Relaxed structures from a DFT study of the aqueous equilibrium [SbF4(OH)2]⁻ + HF ⇌ [SbF5(OH)]⁻ + H2O

They can include metastable forms and fragments. Learned potentials proposed many of the starting structures.

A dissolved species (5 F, 1 H, 1 O and 1 Sb atoms, charge -1, singlet), relaxed in B3LYP-D4 in a continuum of water:
8
pbc="F F F"
Sb -0.12 -0.094 -0.219
F -0.911 1.627 -0.68
F -1.378 -0.268 1.26
F -1.46 -0.895 -1.38
F 0.517 -1.907 0.11
F 1.051 0.037 -1.764
O 1.286 0.718 0.87
H 1.015 0.782 1.803

A dissolved species with 12 outer waters (5 F, 25 H, 13 O and 1 Sb atoms, charge -1, singlet), relaxed in B3LYP-D4 in a continuum of water:
44
pbc="F F F"
Sb 3.075 0.389 0.51
F 3.593 -0.95 -0.827
F 2.236 1.444 -0.902
F 4.738 1.29 0.058
F 2.747 1.84 1.766
F 4.068 -0.592 1.866
O 1.377 -0.464 0.875
H 1.415 -1.287 1.496
O -1.579 2.353 -2.288
H -1.208 2.844 -1.516
H -1.883 1.497 -1.904
O -1.788 0.344 3.653
H -2.74 0.171 3.597
H -1.518 0.602 2.735
O -2.177 -0.048 -1.068
H -1.459 -0.715 -1.226
H -3.013 -0.538 -1.068
O -3.674 3.71 -3.449
H -2.937 3.225 -3.003
H -4.337 3.839 -2.754
O -0.033 -1.691 -1.172
H 0.597 -1.791 -1.924
H 0.487 -1.199 -0.495
O -0.059 -3.984 0.356
H -0.975 -4.221 0.564
H -0.124 -3.214 -0.261
O 1.274 -2.568 2.322
H 0.763 -3.149 1.709
H 0.661 -2.356 3.072
O -0.45 3.471 -0.018
H -0.591 2.641 0.504
H -0.981 4.145 0.431
O -0.355 -1.866 4.397
H -0.989 -2.562 4.628
H -0.911 -1.089 4.13
O -0.902 1.033 1.164
H -1.465 0.651 0.451
H -0.055 0.534 1.092
O 2.039 -1.867 -2.997
H 2.297 -2.779 -3.2
H 2.681 -1.57 -2.325
O 0.823 1.396 -3.37
H -0.035 1.751 -3.045
H 1.367 1.332 -2.566
